Relaxed structures from a DFT study of the step SiH3CH3(g) → SiH3* + CH3* (at neighbouring atoms of two dimers in one row (bare Ge and bare Ge)) on otherwise H-covered Si(001)-2×1

They can include metastable forms, forms that only their symmetry keeps from distorting, and reference structures, such as a clean host or a free molecule. Many lattices were held, and may come from another functional. Learned potentials proposed many of the starting structures, and made any amorphous part.

A slab (1 C, 2 Ge, 52 H and 111 Si atoms), relaxed in r2SCAN+rVV10 with the first 64 atoms held:
166
Lattice="15.3748 0 0 0 15.3748 0 0 0 22" pbc="T T F"
H 1.922 0.789 4.75
H 5.766 0.789 4.75
H 9.609 0.789 4.75
H 13.453 0.789 4.75
H 1.922 3.055 4.75
H 5.766 3.055 4.75
H 9.609 3.055 4.75
H 13.453 3.055 4.75
H 1.922 4.633 4.75
H 5.766 4.633 4.75
H 9.609 4.633 4.75
H 13.453 4.633 4.75
H 1.922 6.899 4.75
H 5.766 6.899 4.75
H 9.609 6.899 4.75
H 13.453 6.899 4.75
H 1.922 8.476 4.75
H 5.766 8.476 4.75
H 9.609 8.476 4.75
H 13.453 8.476 4.75
H 1.922 10.742 4.75
H 5.766 10.742 4.75
H 9.609 10.742 4.75
H 13.453 10.742 4.75
H 1.922 12.32 4.75
H 5.766 12.32 4.75
H 9.609 12.32 4.75
H 13.453 12.32 4.75
H 1.922 14.586 4.75
H 5.766 14.586 4.75
H 9.609 14.586 4.75
H 13.453 14.586 4.75
Si 1.922 1.922 5.718
Si 5.766 1.922 5.718
Si 9.609 1.922 5.718
Si 13.453 1.922 5.718
Si 1.922 5.766 5.718
Si 5.766 5.766 5.718
Si 9.609 5.766 5.718
Si 13.453 5.766 5.718
Si 1.922 9.609 5.718
Si 5.766 9.609 5.718
Si 9.609 9.609 5.718
Si 13.453 9.609 5.718
Si 1.922 13.453 5.718
Si 5.766 13.453 5.718
Si 9.609 13.453 5.718
Si 13.453 13.453 5.718
Si 0 1.922 7.077
Si 3.844 1.922 7.077
Si 7.687 1.922 7.077
Si 11.531 1.922 7.077
Si 0 5.766 7.077
Si 3.844 5.766 7.077
Si 7.687 5.766 7.077
Si 11.531 5.766 7.077
Si 0 9.609 7.077
Si 3.844 9.609 7.077
Si 7.687 9.609 7.077
Si 11.531 9.609 7.077
Si 0 13.453 7.077
Si 3.844 13.453 7.077
Si 7.687 13.453 7.077
Si 11.531 13.453 7.077
Si 3.876 0 8.432
Si 7.655 0 8.433
Si 11.565 0.001 8.432
Si 15.342 0 8.433
Si 3.875 3.843 8.431
Si 7.656 3.844 8.434
Si 11.565 3.843 8.432
Si 15.342 3.843 8.433
Si 3.877 7.687 8.434
Si 7.656 7.688 8.435
Si 11.563 7.687 8.434
Si 15.342 7.687 8.434
Si 3.876 11.531 8.434
Si 7.655 11.531 8.435
Si 11.561 11.531 8.435
Si 15.341 11.531 8.434
Si 1.922 0 9.706
Si 9.612 0 9.704
Si 1.922 3.844 9.706
Si 9.612 3.845 9.705
Si 1.922 7.688 9.706
Si 9.609 7.688 9.71
Si 1.921 11.531 9.707
Si 9.608 11.528 9.713
Si 5.764 0.001 9.872
Si 13.453 0.001 9.873
Si 5.763 3.843 9.87
Si 13.453 3.843 9.873
Si 5.766 7.688 9.876
Si 13.452 7.687 9.874
Si 5.765 11.532 9.875
Si 13.452 11.531 9.875
Si 1.922 1.922 11.02
Si 9.611 1.922 11.017
Si 1.922 5.766 11.02
Si 9.611 5.765 11.022
Si 1.921 9.609 11.021
Si 9.606 9.606 11.031
Si 1.921 13.453 11.021
Si 9.609 13.455 11.021
Si 5.764 1.922 11.272
Si 13.453 1.922 11.275
Si 5.764 5.762 11.272
Si 13.452 5.764 11.275
Si 5.765 9.611 11.278
Si 13.45 9.609 11.275
Si 5.762 13.455 11.274
Si 13.452 13.455 11.273
Si 0.109 1.922 12.513
Si 3.734 1.922 12.513
Si 7.796 1.922 12.505
Si 11.42 1.922 12.513
Si 7.795 5.746 12.502
Si 0.109 5.765 12.513
Si 3.735 5.765 12.512
Si 11.423 5.765 12.517
Si 0.108 9.609 12.512
Si 3.733 9.611 12.515
Si 7.793 9.603 12.515
Si 11.423 9.605 12.522
Si 0.108 13.454 12.512
Si 3.733 13.453 12.514
Si 7.795 13.477 12.505
Si 11.422 13.458 12.514
Si 0.718 0 13.731
Si 3.125 0.001 13.732
Si 8.402 0.012 13.728
Si 10.809 0.003 13.732
Si 0.718 3.844 13.731
Si 3.125 3.844 13.731
Si 8.403 3.835 13.724
Si 10.81 3.843 13.731
Si 0.717 7.687 13.73
Si 3.125 7.687 13.729
Si 10.835 7.682 13.745
Si 0.713 11.532 13.729
Si 3.12 11.532 13.732
Si 10.839 11.536 13.736
Ge 8.383 7.67 13.802
Ge 8.388 11.542 13.79
H 0.183 0 15.125
H 3.66 0 15.125
H 7.863 0.019 15.12
H 11.343 0.004 15.127
H 0.184 3.844 15.125
H 3.66 3.845 15.124
H 7.865 3.833 15.118
H 11.341 3.84 15.126
H 0.185 7.687 15.125
H 3.658 7.687 15.125
H 11.388 7.681 15.133
H 0.179 11.531 15.123
H 3.646 11.534 15.129
H 11.381 11.54 15.127
C 7.639 7.618 15.626
H 6.553 7.715 15.576
H 6.17 10.973 16.029
Si 7.533 11.565 16.006
H 7.894 6.666 16.094
H 8.047 8.433 16.224
H 7.465 12.957 16.518
H 8.413 10.772 16.901

A slab (1 C, 2 Ge, 52 H and 111 Si atoms), relaxed in rev-vdW-DF2 with the first 64 atoms held:
166
Lattice="15.3748 0 0 0 15.3748 0 0 0 22" pbc="T T F"
H 1.922 0.789 4.75
H 5.766 0.789 4.75
H 9.609 0.789 4.75
H 13.453 0.789 4.75
H 1.922 3.055 4.75
H 5.766 3.055 4.75
H 9.609 3.055 4.75
H 13.453 3.055 4.75
H 1.922 4.633 4.75
H 5.766 4.633 4.75
H 9.609 4.633 4.75
H 13.453 4.633 4.75
H 1.922 6.899 4.75
H 5.766 6.899 4.75
H 9.609 6.899 4.75
H 13.453 6.899 4.75
H 1.922 8.476 4.75
H 5.766 8.476 4.75
H 9.609 8.476 4.75
H 13.453 8.476 4.75
H 1.922 10.742 4.75
H 5.766 10.742 4.75
H 9.609 10.742 4.75
H 13.453 10.742 4.75
H 1.922 12.32 4.75
H 5.766 12.32 4.75
H 9.609 12.32 4.75
H 13.453 12.32 4.75
H 1.922 14.586 4.75
H 5.766 14.586 4.75
H 9.609 14.586 4.75
H 13.453 14.586 4.75
Si 1.922 1.922 5.718
Si 5.766 1.922 5.718
Si 9.609 1.922 5.718
Si 13.453 1.922 5.718
Si 1.922 5.766 5.718
Si 5.766 5.766 5.718
Si 9.609 5.766 5.718
Si 13.453 5.766 5.718
Si 1.922 9.609 5.718
Si 5.766 9.609 5.718
Si 9.609 9.609 5.718
Si 13.453 9.609 5.718
Si 1.922 13.453 5.718
Si 5.766 13.453 5.718
Si 9.609 13.453 5.718
Si 13.453 13.453 5.718
Si 0 1.922 7.077
Si 3.844 1.922 7.077
Si 7.687 1.922 7.077
Si 11.531 1.922 7.077
Si 0 5.766 7.077
Si 3.844 5.766 7.077
Si 7.687 5.766 7.077
Si 11.531 5.766 7.077
Si 0 9.609 7.077
Si 3.844 9.609 7.077
Si 7.687 9.609 7.077
Si 11.531 9.609 7.077
Si 0 13.453 7.077
Si 3.844 13.453 7.077
Si 7.687 13.453 7.077
Si 11.531 13.453 7.077
Si 3.876 0 8.442
Si 7.655 0 8.444
Si 11.566 0.001 8.441
Si 15.343 0 8.443
Si 3.875 3.843 8.441
Si 7.656 3.844 8.444
Si 11.566 3.843 8.442
Si 15.342 3.843 8.443
Si 3.878 7.687 8.444
Si 7.656 7.688 8.445
Si 11.564 7.687 8.444
Si 15.342 7.687 8.444
Si 3.876 11.531 8.443
Si 7.656 11.531 8.445
Si 11.561 11.531 8.446
Si 15.341 11.531 8.444
Si 1.922 0 9.726
Si 9.613 0 9.724
Si 1.922 3.844 9.726
Si 9.613 3.844 9.724
Si 1.922 7.688 9.726
Si 9.61 7.688 9.73
Si 1.921 11.531 9.726
Si 9.608 11.528 9.734
Si 5.764 0.001 9.889
Si 13.454 0.001 9.89
Si 5.763 3.842 9.887
Si 13.454 3.843 9.89
Si 5.766 7.688 9.893
Si 13.453 7.686 9.892
Si 5.765 11.532 9.892
Si 13.452 11.531 9.893
Si 9.612 1.922 11.047
Si 1.922 1.922 11.051
Si 1.922 5.766 11.051
Si 9.612 5.764 11.05
Si 1.921 9.609 11.051
Si 9.608 9.606 11.063
Si 1.921 13.453 11.051
Si 9.61 13.456 11.05
Si 5.764 1.922 11.297
Si 13.453 1.922 11.3
Si 5.764 5.761 11.296
Si 13.453 5.763 11.3
Si 5.764 9.611 11.302
Si 13.451 9.608 11.3
Si 5.762 13.455 11.298
Si 13.453 13.456 11.298
Si 7.794 1.922 12.543
Si 7.792 5.742 12.537
Si 7.792 13.479 12.54
Si 0.107 1.922 12.552
Si 3.737 1.922 12.552
Si 11.424 1.922 12.551
Si 0.107 5.765 12.552
Si 3.738 5.765 12.551
Si 11.427 5.765 12.554
Si 0.105 9.609 12.551
Si 3.736 9.611 12.553
Si 7.789 9.603 12.551
Si 11.428 9.605 12.561
Si 0.105 13.454 12.55
Si 3.736 13.453 12.553
Si 11.426 13.459 12.552
Si 0.713 0 13.783
Si 3.13 0 13.783
Si 8.398 0.013 13.779
Si 10.814 0.003 13.784
Si 0.714 3.844 13.783
Si 3.131 3.844 13.783
Si 8.399 3.834 13.775
Si 10.815 3.842 13.782
Si 0.713 7.687 13.783
Si 3.13 7.687 13.781
Si 10.842 7.681 13.796
Si 0.708 11.532 13.78
Si 3.124 11.532 13.783
Ge 8.385 11.544 13.84
Si 10.848 11.536 13.787
Ge 8.376 7.668 13.851
H 0.167 0 15.186
H 3.677 0 15.186
H 7.848 0.019 15.18
H 11.359 0.004 15.188
H 0.168 3.843 15.186
H 3.677 3.845 15.186
H 7.85 3.833 15.178
H 11.357 3.84 15.187
H 0.169 7.687 15.187
H 3.679 7.688 15.185
H 11.406 7.679 15.194
H 0.163 11.532 15.184
H 3.661 11.534 15.189
H 11.401 11.541 15.189
H 6.526 7.719 15.629
C 7.62 7.609 15.684
H 7.865 6.641 16.146
H 6.133 10.99 16.076
Si 7.511 11.574 16.064
H 8.041 8.42 16.295
H 7.454 12.976 16.58
H 8.386 10.763 16.968

A slab (1 C, 2 Ge, 52 H and 111 Si atoms), relaxed in PBEsol with the first 64 atoms held:
166
Lattice="15.3748 0 0 0 15.3748 0 0 0 22" pbc="T T F"
H 1.922 0.789 4.75
H 5.766 0.789 4.75
H 9.609 0.789 4.75
H 13.453 0.789 4.75
H 1.922 3.055 4.75
H 5.766 3.055 4.75
H 9.609 3.055 4.75
H 13.453 3.055 4.75
H 1.922 4.633 4.75
H 5.766 4.633 4.75
H 9.609 4.633 4.75
H 13.453 4.633 4.75
H 1.922 6.899 4.75
H 5.766 6.899 4.75
H 9.609 6.899 4.75
H 13.453 6.899 4.75
H 1.922 8.476 4.75
H 5.766 8.476 4.75
H 9.609 8.476 4.75
H 13.453 8.476 4.75
H 1.922 10.742 4.75
H 5.766 10.742 4.75
H 9.609 10.742 4.75
H 13.453 10.742 4.75
H 1.922 12.32 4.75
H 5.766 12.32 4.75
H 9.609 12.32 4.75
H 13.453 12.32 4.75
H 1.922 14.586 4.75
H 5.766 14.586 4.75
H 9.609 14.586 4.75
H 13.453 14.586 4.75
Si 1.922 1.922 5.718
Si 5.766 1.922 5.718
Si 9.609 1.922 5.718
Si 13.453 1.922 5.718
Si 1.922 5.766 5.718
Si 5.766 5.766 5.718
Si 9.609 5.766 5.718
Si 13.453 5.766 5.718
Si 1.922 9.609 5.718
Si 5.766 9.609 5.718
Si 9.609 9.609 5.718
Si 13.453 9.609 5.718
Si 1.922 13.453 5.718
Si 5.766 13.453 5.718
Si 9.609 13.453 5.718
Si 13.453 13.453 5.718
Si 0 1.922 7.077
Si 3.844 1.922 7.077
Si 7.687 1.922 7.077
Si 11.531 1.922 7.077
Si 0 5.766 7.077
Si 3.844 5.766 7.077
Si 7.687 5.766 7.077
Si 11.531 5.766 7.077
Si 0 9.609 7.077
Si 3.844 9.609 7.077
Si 7.687 9.609 7.077
Si 11.531 9.609 7.077
Si 0 13.453 7.077
Si 3.844 13.453 7.077
Si 7.687 13.453 7.077
Si 11.531 13.453 7.077
Si 3.878 0 8.432
Si 7.653 0 8.433
Si 11.567 0 8.431
Si 15.34 0 8.432
Si 3.877 3.843 8.431
Si 7.653 3.844 8.433
Si 11.567 3.843 8.431
Si 15.34 3.843 8.433
Si 3.879 7.687 8.433
Si 7.653 7.688 8.434
Si 11.565 7.687 8.434
Si 15.339 7.687 8.433
Si 3.878 11.531 8.433
Si 7.653 11.531 8.434
Si 11.563 11.531 8.435
Si 15.339 11.531 8.433
Si 1.922 0 9.704
Si 9.611 0 9.703
Si 1.921 3.843 9.704
Si 9.611 3.845 9.703
Si 1.922 7.687 9.704
Si 9.609 7.688 9.708
Si 1.921 11.531 9.704
Si 9.607 11.528 9.711
Si 5.764 0.001 9.873
Si 13.453 0.001 9.873
Si 5.763 3.842 9.871
Si 13.453 3.843 9.874
Si 5.766 7.687 9.876
Si 13.452 7.687 9.875
Si 5.765 11.531 9.875
Si 13.452 11.531 9.876
Si 1.921 1.922 11.02
Si 9.61 1.922 11.017
Si 1.921 5.765 11.02
Si 9.611 5.764 11.021
Si 1.92 9.609 11.02
Si 9.606 9.606 11.031
Si 1.921 13.453 11.02
Si 9.609 13.454 11.02
Si 5.763 1.922 11.271
Si 13.452 1.922 11.273
Si 5.764 5.761 11.27
Si 13.452 5.764 11.274
Si 5.765 9.611 11.276
Si 13.45 9.609 11.275
Si 5.762 13.455 11.272
Si 13.452 13.455 11.272
Si 0.108 1.922 12.511
Si 3.734 1.922 12.51
Si 7.794 1.921 12.503
Si 11.421 1.922 12.509
Si 7.794 5.746 12.5
Si 0.108 5.765 12.51
Si 3.735 5.764 12.508
Si 11.423 5.765 12.513
Si 0.106 9.609 12.51
Si 3.734 9.611 12.509
Si 7.792 9.601 12.515
Si 11.422 9.604 12.519
Si 0.107 13.454 12.51
Si 3.733 13.453 12.511
Si 7.794 13.476 12.501
Si 11.423 13.458 12.511
Si 0.721 0 13.725
Si 3.12 0 13.725
Si 8.406 0.01 13.722
Si 10.806 0.003 13.725
Si 0.721 3.843 13.724
Si 3.121 3.843 13.724
Si 8.407 3.834 13.716
Si 10.807 3.842 13.723
Si 0.721 7.687 13.724
Si 3.121 7.687 13.719
Si 10.826 7.682 13.736
Si 0.719 11.531 13.723
Si 3.118 11.531 13.724
Si 10.833 11.536 13.728
Ge 8.379 7.668 13.802
Ge 8.389 11.543 13.785
H 0.187 0 15.133
H 3.654 0.001 15.133
H 7.869 0.011 15.13
H 11.339 0.004 15.134
H 0.188 3.843 15.133
H 3.655 3.845 15.132
H 7.872 3.833 15.126
H 11.337 3.84 15.133
H 0.191 7.686 15.134
H 3.658 7.687 15.128
H 11.382 7.68 15.137
H 0.186 11.531 15.132
H 3.651 11.531 15.133
H 11.375 11.54 15.134
C 7.648 7.62 15.627
H 6.551 7.704 15.582
H 6.148 11.027 16.031
Si 7.543 11.578 16.007
H 7.92 6.666 16.104
H 8.054 8.454 16.221
H 7.52 12.982 16.532
H 8.406 10.743 16.905
